Relaxed crystal structures

Ba3Dy4O9 (R32), relaxed in HSE06:
{"group": "R32", "cell": {"a": 6.086, "c": 25.428}, "sites": [["Ba", "3a", 0, 0, 0], ["Ba", "6c", 0, 0, 0.4165], ["Dy", "6c", 0, 0, 0.1564], ["Dy", "6c", 0, 0, 0.2817], ["O", "9d", 0.5671, 0, 0], ["O", "18f", 0.0146, 0.4419, 0.444]]}

Sr3Lu4O9 (C2/m), relaxed in HSE06:
{"group": "C2/m", "cell": {"a": 11.268, "b": 3.315, "c": 12.795, "beta": 102.18}, "sites": [["Sr", "2a", 0, 0, 0], ["Sr", "4i", 0.5581, 0, 0.2863], ["Lu", "4i", 0.7683, 0, 0.1293], ["Lu", "4i", 0.8503, 0, 0.4364], ["O", "4i", 0.3585, 0, 0.0538], ["O", "4i", 0.1502, 0, 0.1647], ["O", "4i", 0.8969, 0, 0.2806], ["O", "4i", 0.2158, 0, 0.4076], ["O", "2d", 0, 0.5, 0.5]]}

Tl4Ca3O9 (C2/m), relaxed in HSE06:
{"group": "C2/m", "cell": {"a": 11.017, "b": 3.293, "c": 12.444, "beta": 101.01}, "sites": [["Ca", "2a", 0, 0, 0], ["Ca", "4i", 0.5589, 0, 0.2921], ["Tl", "4i", 0.7657, 0, 0.13], ["Tl", "4i", 0.8509, 0, 0.4357], ["O", "4i", 0.3679, 0, 0.053], ["O", "4i", 0.1388, 0, 0.1661], ["O", "4i", 0.9084, 0, 0.2818], ["O", "4i", 0.1958, 0, 0.4021], ["O", "2d", 0, 0.5, 0.5]]}

Yb3Lu4O9 (C2/m), relaxed in HSE06:
{"group": "C2/m", "cell": {"a": 10.979, "b": 3.263, "c": 12.609, "beta": 102.36}, "sites": [["Yb", "2a", 0, 0, 0], ["Yb", "4i", 0.5591, 0, 0.2845], ["Lu", "4i", 0.768, 0, 0.1285], ["Lu", "4i", 0.8511, 0, 0.4354], ["O", "4i", 0.3631, 0, 0.051], ["O", "4i", 0.1462, 0, 0.165], ["O", "4i", 0.9046, 0, 0.2796], ["O", "4i", 0.211, 0, 0.404], ["O", "2d", 0, 0.5, 0.5]]}

Ba3Lu4O9 (C2/m), relaxed in HSE06:
{"group": "C2/m", "cell": {"a": 11.686, "b": 3.377, "c": 13.179, "beta": 102}, "sites": [["Ba", "2a", 0, 0, 0], ["Ba", "4i", 0.5577, 0, 0.2885], ["Lu", "4i", 0.7707, 0, 0.134], ["Lu", "4i", 0.8489, 0, 0.4384], ["O", "4i", 0.3547, 0, 0.0631], ["O", "4i", 0.1556, 0, 0.165], ["O", "4i", 0.8865, 0, 0.2839], ["O", "4i", 0.2228, 0, 0.413], ["O", "2d", 0, 0.5, 0.5]]}
